Relaxed crystal structures

Na2FeS2 (Ibam), relaxed in r2SCAN:
{"group": "Ibam", "cell": {"a": 6.401, "b": 11.417, "c": 5.564}, "sites": [["Na", "8j", 0.1549, 0.3544, 0], ["Fe", "4a", 0, 0, 0.25], ["S", "8j", 0.2147, 0.1116, 0]]}

Li2FeS2 (C2/m), relaxed in r2SCAN:
{"group": "C2/m", "cell": {"a": 6.384, "b": 3.967, "c": 6.083, "beta": 91.11}, "sites": [["Li", "4i", 0.3246, 0, 0.6381], ["Fe", "2a", 0, 0, 0], ["S", "4i", 0.3263, 0, 0.2263]]}

K2RhS2 (Immm), relaxed in r2SCAN:
{"group": "Immm", "cell": {"a": 9.35, "b": 7.146, "c": 3.606}, "sites": [["K", "4f", 0.3126, 0, 0.5], ["Rh", "2a", 0, 0, 0], ["S", "4h", 0, 0.2108, 0.5]]}

K2RuS2 (Immm), relaxed in r2SCAN:
{"group": "Immm", "cell": {"a": 9.449, "b": 7.189, "c": 3.657}, "sites": [["K", "4f", 0.3173, 0, 0.5], ["Ru", "2a", 0, 0, 0], ["S", "4h", 0, 0.2123, 0.5]]}

K2RhS2 (Immm), relaxed in HSE06:
{"group": "Immm", "cell": {"a": 9.434, "b": 7.192, "c": 3.603}, "sites": [["K", "4f", 0.3128, 0, 0.5], ["Rh", "2a", 0, 0, 0], ["S", "4h", 0, 0.2112, 0.5]]}

Na2NiS2 (Ibam), relaxed in r2SCAN:
{"group": "Ibam", "cell": {"a": 6.081, "b": 11.302, "c": 5.767}, "sites": [["Na", "8j", 0.1664, 0.3561, 0], ["Ni", "4a", 0, 0, 0.25], ["S", "8j", 0.2032, 0.1092, 0]]}

Cr2TeS2 (P-1), relaxed in r2SCAN:
{"group": "P-1", "cell": {"a": 6.914, "b": 7.24, "c": 6.697, "alpha": 54.88, "beta": 54.78, "gamma": 52.16}, "sites": [["Cr", "1a", 0, 0, 0], ["Cr", "1h", 0.5, 0.5, 0.5], ["Cr", "2i", 0.3051, 0.3541, 0.3077], ["Te", "2i", 0.579, 0.916, 0.2381], ["S", "2i", 0.2812, 0.6248, 0.879], ["S", "2i", 0.9077, 0.2842, 0.5888]]}

Cr2SeS2 (C2/m), relaxed in r2SCAN:
{"group": "C2/m", "cell": {"a": 18.193, "b": 3.471, "c": 8.219, "beta": 136.37}, "sites": [["Cr", "2a", 0, 0, 0], ["Cr", "2d", 0.5, 0, 0.5], ["Cr", "4i", 0.187, 0, 0.5327], ["S", "4i", 0.1875, 0, 0.2403], ["S", "4i", 0.5431, 0, 0.2769], ["Se", "4i", 0.8586, 0, 0.2483]]}

Cr2SeS2 (C2/c), relaxed in r2SCAN:
{"group": "C2/c", "cell": {"a": 6.097, "b": 10.439, "c": 11.474, "beta": 92.7}, "sites": [["Cr", "4a", 0, 0, 0], ["Cr", "4e", 0, 0.6672, 0.25], ["Cr", "8f", -0.0074, 0.6635, 0.9878], ["Se", "8f", 0.1675, 0.1648, 0.3725], ["S", "8f", 0.1447, 0.8275, 0.3849], ["S", "8f", 0.6577, 0.0077, 0.3839]]}

Cr2SeS2 (P1), relaxed in r2SCAN:
{"group": "P1", "cell": {"a": 6.608, "b": 6.768, "c": 6.703, "alpha": 53.63, "beta": 54.34, "gamma": 53.96}, "sites": [["Cr", "1a", 0, 0, 0], ["Cr", "1a", 0.4977, 0.4762, 0.5021], ["Cr", "1a", 0.312, 0.3169, 0.346], ["Cr", "1a", 0.6691, 0.6598, 0.6936], ["Se", "1a", 0.5809, 0.8981, 0.2657], ["Se", "1a", 0.2384, 0.5832, 0.9155], ["S", "1a", 0.8911, 0.2646, 0.6075], ["S", "1a", 0.4106, 0.0767, 0.7445], ["S", "1a", 0.733, 0.3836, 0.1111], ["S", "1a", 0.0913, 0.7208, 0.4087]]}
